Relaxed structures: P4/nmm CaHCl(001) on F-43m GaAs(110)

3 cells of CaHCl(001) on 2 of GaAs(110), with [100] along [1-10]; the film is strained by +4.9% and −1.1% in the plane and −2.4% along its normal. The learned potential PET-MAD placed the film on the substrate, for up to three pairs of terminations. DFT then relaxed up to 6 Å on each side of the interface, with the rest of the substrate held and the rest of the film rigid, and the same atoms of each slab alone.

The interface (24 As, 18 Ca, 18 Cl, 24 Ga and 18 H atoms), relaxed in r2SCAN+rVV10:
102
Lattice="3.9949 0 0 0 11.2994 0 0 0 56" pbc="T T F"
As 3.987 1.229 6.614
As 3.987 6.878 6.614
Ga 1.99 2.421 7.284
Ga 1.99 8.071 7.284
Ga 3.994 0.015 8.768
Ga 3.994 5.665 8.768
As 1.995 4.246 8.868
As 1.995 9.896 8.868
As 3.994 1.387 10.833
As 3.994 7.037 10.833
Ga 1.997 2.811 10.865
Ga 1.997 8.46 10.865
Ga 0 0 12.847
As 1.998 4.237 12.847
Ga 0 5.65 12.847
As 1.998 9.887 12.847
As 0 1.412 14.844
Ga 1.998 2.825 14.844
As 0 7.062 14.844
Ga 1.998 8.475 14.844
Ga 0 0 16.842
As 1.998 4.237 16.842
Ga 0 5.65 16.842
As 1.998 9.887 16.842
As 0 1.412 18.839
Ga 1.998 2.825 18.839
As 0 7.062 18.839
Ga 1.998 8.475 18.839
Ga 0 0 20.837
As 1.998 4.237 20.837
Ga 0 5.65 20.837
As 1.998 9.887 20.837
As 0 1.412 22.834
Ga 1.998 2.825 22.834
As 0 7.062 22.834
Ga 1.998 8.475 22.834
As 1.999 4.264 24.818
Ga 0.002 5.68 24.84
Ga 0.002 11.254 24.804
As 1.999 9.836 24.869
As 0.003 1.443 26.739
Ga 2.001 2.829 26.794
As 0.003 7.074 26.892
Ga 2.001 8.511 26.976
Ga 0.004 5.192 28.427
Ga 0.004 11.109 28.505
As 2.001 3.949 28.956
As 2.002 9.862 29.023
Cl 0.002 1.041 31.059
Cl 0.003 4.977 31.523
Cl 0.003 8.429 31.498
Ca 2.001 2.963 32.319
Ca 2 10.395 32.34
Ca 2 6.719 32.646
H 2.001 1.045 33.585
H 0.003 2.888 33.636
H 0.003 10.498 33.66
H 2.001 4.758 33.757
H 2.001 8.635 33.781
H 0.003 6.7 33.868
Ca 0.003 1.045 34.972
Ca 0.003 4.782 35.036
Ca 0.003 8.614 35.045
Cl 2.001 2.931 36.042
Cl 2.001 6.697 36.042
Cl 2.001 10.464 36.042
Cl 0.004 1.047 38.022
Cl 0.004 4.814 38.022
Cl 0.004 8.58 38.022
Ca 2.001 2.93 39.05
Ca 2.001 6.697 39.05
Ca 2.001 10.463 39.05
H 2.001 1.048 40.348
H 2.001 4.814 40.348
H 2.001 8.581 40.348
H 0.004 2.931 40.359
H 0.004 6.697 40.359
H 0.004 10.464 40.359
Ca 0.003 1.047 41.656
Ca 0.003 4.814 41.656
Ca 0.003 8.58 41.656
Cl 2.001 2.931 42.684
Cl 2.001 6.697 42.684
Cl 2.001 10.464 42.684
Cl 0.004 1.047 44.664
Cl 0.004 4.814 44.664
Cl 0.004 8.58 44.664
Ca 1.996 2.933 45.691
Ca 1.996 6.7 45.691
Ca 1.996 10.466 45.691
H 1.998 1.051 46.971
H 0.003 2.932 46.986
H 1.998 4.818 46.971
H 0.003 6.699 46.986
H 1.998 8.584 46.971
H 0.003 10.465 46.986
Ca 0.006 1.05 48.269
Ca 0.006 4.816 48.269
Ca 0.006 8.583 48.269
Cl 2.004 2.936 49.387
Cl 2.004 6.703 49.387
Cl 2.004 10.469 49.387

The strained slab of P4/nmm CaHCl(001) alone (18 Ca, 18 Cl and 18 H atoms), relaxed in r2SCAN+rVV10:
54
Lattice="3.9949 0 0 0 11.2994 0 0 0 32" pbc="T T F"
Cl 0.009 1.057 6.965
Cl 0.007 4.827 6.969
Cl 0.006 8.594 6.964
Ca 1.995 2.944 8.088
Ca 2.001 6.711 8.084
Ca 2.008 10.479 8.085
H 2.003 1.058 9.367
H 0.001 2.945 9.382
H 2.002 4.826 9.367
H 0.002 6.71 9.382
H 2.001 8.595 9.366
H 0.003 10.476 9.383
Ca 0.006 1.06 10.663
Ca 0.005 4.827 10.664
Ca 0.01 8.592 10.661
Cl 2.002 2.94 11.69
Cl 2.002 6.707 11.69
Cl 2.002 10.473 11.69
Cl 0.005 1.057 13.671
Cl 0.005 4.823 13.671
Cl 0.005 8.59 13.671
Ca 2.002 2.94 14.698
Ca 2.002 6.707 14.698
Ca 2.002 10.473 14.698
H 2.002 1.057 15.996
H 0.005 2.941 16.007
H 2.002 4.824 15.996
H 0.005 6.707 16.007
H 2.002 8.59 15.996
H 0.005 10.473 16.007
Ca 0.005 1.057 17.305
Ca 0.005 4.824 17.305
Ca 0.005 8.59 17.305
Cl 2.002 2.94 18.333
Cl 2.002 6.707 18.333
Cl 2.002 10.473 18.333
Cl 0.005 1.057 20.313
Cl 0.005 4.823 20.313
Cl 0.005 8.59 20.313
Ca 1.998 2.943 21.34
Ca 1.998 6.71 21.34
Ca 1.998 10.476 21.34
H 1.999 1.061 22.62
H 0.005 2.942 22.635
H 1.999 4.827 22.62
H 0.005 6.708 22.635
H 1.999 8.594 22.62
H 0.005 10.475 22.635
Ca 0.008 1.059 23.918
Ca 0.008 4.826 23.918
Ca 0.008 8.592 23.918
Cl 2.006 2.946 25.036
Cl 2.006 6.712 25.036
Cl 2.006 10.479 25.036
